Relaxed crystal structures

Nd4ZrN5 (I4), relaxed in r2SCAN:
{"group": "I4", "cell": {"a": 7.928, "c": 5.116}, "sites": [["Nd", "8c", 0.1034, 0.3001, 0], ["Zr", "2a", 0, 0, 0.4649], ["N", "2a", 0, 0, 0.0549], ["N", "8c", 0.0927, 0.2764, 0.499]]}

La4TiN5 (I4), relaxed in r2SCAN:
{"group": "I4", "cell": {"a": 7.928, "c": 5.338}, "sites": [["La", "8c", 0.1099, 0.3007, 0], ["Ti", "2a", 0, 0, 0.4417], ["N", "2a", 0, 0, 0.0969], ["N", "8c", 0.088, 0.2633, 0.4974]]}
